Relaxed surfaces of FeAlPt2 (I4/mmm)

Miller indices refer to the conventional cell with roughly a = 3.9 Å, c = 7.1 Å. A slab's termination, or an adsorbate's site, needn't be the most stable one. Unless it was free, the lattice is the bulk crystal's, which may come from another functional.

A (112) slab (4 Al, 4 Fe and 8 Pt atoms, net moment 15 μB), relaxed in r2SCAN:
16
Lattice="4.5844 0 0 0 5.5624 0 0 0 20.8527" pbc="T T F"
Fe 0.55 0 7.02
Al 0.555 2.781 7.045
Pt 2.86 1.386 7.203
Pt 2.86 4.176 7.203
Al 2.972 0 9.325
Pt 0.662 1.392 9.294
Pt 0.662 4.17 9.294
Fe 2.953 2.781 9.355
Fe 1.154 0 11.498
Al 1.135 2.781 11.528
Pt 3.445 1.389 11.559
Pt 3.445 4.173 11.559
Pt 1.247 1.395 13.649
Pt 1.247 4.167 13.649
Al 3.552 0 13.808
Fe 3.557 2.781 13.833

A (112) slab with C added as an adsorbate (8 Al, 1 C, 8 Fe and 16 Pt atoms, net moment 29.1 μB), relaxed in r2SCAN with the first 16 atoms held:
33
Lattice="4.5844 5.5624 0 -4.5844 5.5624 0 0 0 20.8527" pbc="T T F"
Al 0.555 2.781 5.795
Fe -4.035 5.562 5.77
Fe 0.55 5.562 5.77
Al 0.555 8.344 5.795
Pt -1.724 4.176 5.953
Pt 2.86 4.176 5.953
Pt -1.724 6.948 5.953
Pt 2.86 6.948 5.953
Pt 0.662 1.392 8.044
Pt 0.662 4.17 8.044
Pt 0.662 6.954 8.044
Pt 0.662 9.733 8.044
Fe -1.632 2.781 8.105
Al -1.613 5.562 8.075
Al 2.972 5.562 8.075
Fe -1.632 8.344 8.105
Fe 1.168 5.574 10.244
Pt -1.125 1.392 10.344
Al 1.142 2.788 10.259
Pt -1.162 4.18 10.286
Fe -3.44 5.56 10.261
Pt -1.128 6.96 10.283
Al 1.131 8.365 10.266
Pt -1.133 9.744 10.319
Pt 1.227 4.177 12.381
Pt -3.252 7.002 12.376
Pt 1.239 6.977 12.388
Pt -3.074 4.196 12.462
Al -0.943 5.621 12.527
Fe -0.931 2.764 12.595
Al 3.432 5.656 12.669
Fe -0.97 8.445 12.659
C -0.114 9.754 13.541

A (112) slab with C added as an adsorbate (8 Al, 1 C, 8 Fe and 16 Pt atoms, net moment 28.6 μB), relaxed in r2SCAN with the first 16 atoms held:
33
Lattice="4.5844 5.5624 0 -4.5844 5.5624 0 0 0 20.8527" pbc="T T F"
Al 0.555 2.781 5.795
Fe -4.035 5.562 5.77
Fe 0.55 5.562 5.77
Al 0.555 8.344 5.795
Pt -1.724 4.176 5.953
Pt 2.86 4.176 5.953
Pt -1.724 6.948 5.953
Pt 2.86 6.948 5.953
Pt 0.662 1.392 8.044
Pt 0.662 4.17 8.044
Pt 0.662 6.954 8.044
Pt 0.662 9.733 8.044
Fe -1.632 2.781 8.105
Al -1.613 5.562 8.075
Al 2.972 5.562 8.075
Fe -1.632 8.344 8.105
Pt -1.113 1.4 10.311
Al 1.151 2.781 10.304
Pt -1.113 4.163 10.311
Pt 3.424 4.182 10.292
Fe 1.158 5.546 10.263
Fe -3.427 5.579 10.263
Pt -1.16 6.943 10.292
Al 1.137 8.344 10.278
Pt -3.297 4.187 12.399
Pt 1.287 6.938 12.399
Al -0.954 5.543 12.534
Al 3.63 5.582 12.534
Fe -1.074 2.781 12.601
Pt 1.411 4.153 12.558
Pt -3.174 6.971 12.558
Fe -0.883 8.344 12.555
C 0.402 2.781 13.588

A (112) slab with O added as an adsorbate (8 Al, 8 Fe, 1 O and 16 Pt atoms, net moment 29.9 μB), relaxed in r2SCAN with the first 16 atoms held:
33
Lattice="4.5844 5.5624 0 -4.5844 5.5624 0 0 0 20.8527" pbc="T T F"
Al 0.555 2.781 5.795
Fe -4.035 5.562 5.77
Fe 0.55 5.562 5.77
Al 0.555 8.344 5.795
Pt -1.724 4.176 5.953
Pt 2.86 4.176 5.953
Pt -1.724 6.948 5.953
Pt 2.86 6.948 5.953
Pt 0.662 1.392 8.044
Pt 0.662 4.17 8.044
Pt 0.662 6.954 8.044
Pt 0.662 9.733 8.044
Fe -1.632 2.781 8.105
Al -1.613 5.562 8.075
Al 2.972 5.562 8.075
Fe -1.632 8.344 8.105
Fe -3.391 5.565 10.238
Fe 1.164 5.559 10.245
Al 1.163 8.35 10.246
Pt -1.079 1.41 10.328
Al 1.154 2.797 10.271
Pt -1.111 4.185 10.324
Pt 3.442 4.183 10.304
Pt -1.089 6.952 10.315
Pt 1.394 6.977 12.348
Pt -3.291 4.164 12.363
Pt 1.619 4.191 12.414
Pt -3.195 6.955 12.371
Al -0.958 5.604 12.642
Al 3.742 5.613 12.573
Fe -0.851 8.295 12.592
Fe -0.905 2.8 12.661
O -0.226 4.287 13.588

A (112) slab with O added as an adsorbate (8 Al, 8 Fe, 1 O and 16 Pt atoms, net moment 29.9 μB), relaxed in r2SCAN with the first 16 atoms held:
33
Lattice="4.5844 5.5624 0 -4.5844 5.5624 0 0 0 20.8527" pbc="T T F"
Al 0.555 2.781 5.795
Fe -4.035 5.562 5.77
Fe 0.55 5.562 5.77
Al 0.555 8.344 5.795
Pt -1.724 4.176 5.953
Pt 2.86 4.176 5.953
Pt -1.724 6.948 5.953
Pt 2.86 6.948 5.953
Pt 0.662 1.392 8.044
Pt 0.662 4.17 8.044
Pt 0.662 6.954 8.044
Pt 0.662 9.733 8.044
Fe -1.632 2.781 8.105
Al -1.613 5.562 8.075
Al 2.972 5.562 8.075
Fe -1.632 8.344 8.105
Fe -3.443 5.56 10.24
Al 1.123 8.345 10.244
Al 1.133 2.796 10.292
Pt -1.109 4.177 10.304
Pt 3.427 4.179 10.321
Fe 1.157 5.551 10.259
Pt 3.421 6.937 10.324
Pt -1.17 6.967 10.314
Pt 1.104 1.4 12.394
Pt -3.38 4.166 12.359
Pt 1.078 6.981 12.363
Pt 0.874 4.199 12.469
Fe -1.224 2.735 12.58
Al -1.239 5.607 12.554
Al 3.487 5.597 12.656
Fe -1.168 8.38 12.658
O 2.764 4.292 13.617

A (112) slab (8 Al, 8 Fe and 16 Pt atoms, net moment 29.8 μB), relaxed in r2SCAN with the first 16 atoms held:
32
Lattice="4.5844 5.5624 0 -4.5844 5.5624 0 0 0 20.8527" pbc="T T F"
Al 0.555 2.781 5.795
Fe -4.035 5.562 5.77
Fe 0.55 5.562 5.77
Al 0.555 8.344 5.795
Pt -1.724 4.176 5.953
Pt 2.86 4.176 5.953
Pt -1.724 6.948 5.953
Pt 2.86 6.948 5.953
Pt 0.662 1.392 8.044
Pt 0.662 4.17 8.044
Pt 0.662 6.954 8.044
Pt 0.662 9.733 8.044
Fe -1.632 2.781 8.105
Al -1.613 5.562 8.075
Al 2.972 5.562 8.075
Fe -1.632 8.344 8.105
Fe -3.418 5.563 10.249
Fe 1.165 5.562 10.248
Pt -1.128 1.389 10.308
Al 1.146 2.781 10.278
Pt -1.127 4.174 10.311
Pt -1.127 6.952 10.309
Al 1.146 8.344 10.277
Pt -1.128 9.738 10.308
Pt -3.322 4.168 12.401
Pt 1.266 4.167 12.399
Pt -3.322 6.956 12.402
Pt 1.265 6.957 12.399
Fe -1.011 2.782 12.582
Al -1.019 5.562 12.566
Al 3.564 5.562 12.564
Fe -1.011 8.34 12.582
